Relaxed surfaces of Mg13Cu15Be5 (P3m1)

Miller indices refer to the conventional cell with roughly a = 5.0 Å, c = 21.9 Å. A slab's termination, or an adsorbate's site, needn't be the most stable one. Unless it was free, the lattice is the bulk crystal's, which may come from another functional.

A (0001) slab (5 Be, 15 Cu and 13 Mg atoms), relaxed in r2SCAN with the first 19 atoms held:
33
Lattice="4.9519 0 0 -2.476 4.2885 0 0 0 34.3024" pbc="T T F"
Be 2.476 1.429 11.501
Mg 0 0 11.96
Cu 2.476 0.006 13.4
Cu 1.243 2.141 13.4
Cu 3.709 2.141 13.4
Mg 0 0 14.814
Be 2.476 1.429 15.299
Mg 0 2.859 15.729
Cu 1.237 0.714 17.168
Cu 3.715 0.714 17.168
Cu 2.476 2.86 17.168
Mg 0 2.859 18.589
Be 0 0 19.055
Mg 2.476 1.429 19.518
Cu 0 1.431 20.937
Cu -1.236 3.573 20.937
Cu 1.236 3.573 20.937
Mg 2.476 1.429 22.381
Be 0 2.859 22.836
Mg 0 0 7.298
Be 2.476 1.429 7.841
Mg 0 2.859 8.135
Cu 1.238 0.715 9.623
Cu 3.713 0.715 9.623
Cu 2.476 2.858 9.623
Mg 0 2.859 11.049
Mg 0 0 23.302
Cu -1.234 2.146 24.709
Cu 1.234 2.146 24.709
Cu 0 4.284 24.709
Mg 0 0 26.163
Mg 2.476 1.429 27.068
Mg 0 2.859 27.109
